Relaxed surfaces of CaSb2O4 (C2/m)

Miller indices refer to the conventional cell with roughly a = 19.5 Å, b = 4.1 Å, c = 6.1 Å, beta = 97.1°. A slab's termination, or an adsorbate's site, needn't be the most stable one. Unless it was free, the lattice is the bulk crystal's, which may come from another functional.

A (100) slab (4 Ca, 16 O and 8 Sb atoms), relaxed in r2SCAN:
28
Lattice="4.094 0 0 0 6.0746 0 0 0 30.7609" pbc="T T F"
Sb 0 0.328 7.505
O 0 4.37 7.649
Sb 2.047 3.707 7.677
O 2.047 5.758 7.757
O 0 0.79 9.368
O 2.047 3.556 9.585
Ca 2.047 5.803 10.41
Ca 0 2.694 10.687
O 0 4.941 11.52
O 2.047 1.635 11.722
O 0 2.732 13.341
Sb 0 4.782 13.428
O 2.047 4.116 13.472
Sb 2.047 2.078 13.591
Sb 2.047 5.281 17.17
Sb 0 2.576 17.333
O 2.047 3.242 17.289
O 0 4.626 17.419
O 2.047 5.724 19.039
O 0 2.418 19.241
Ca 0 4.664 20.074
Ca 2.047 1.556 20.351
O 2.047 3.803 21.176
O 0 0.494 21.393
O 2.047 1.6 23.004
O 0 2.988 23.112
Sb 2.047 3.651 23.084
Sb 0 0.956 23.256
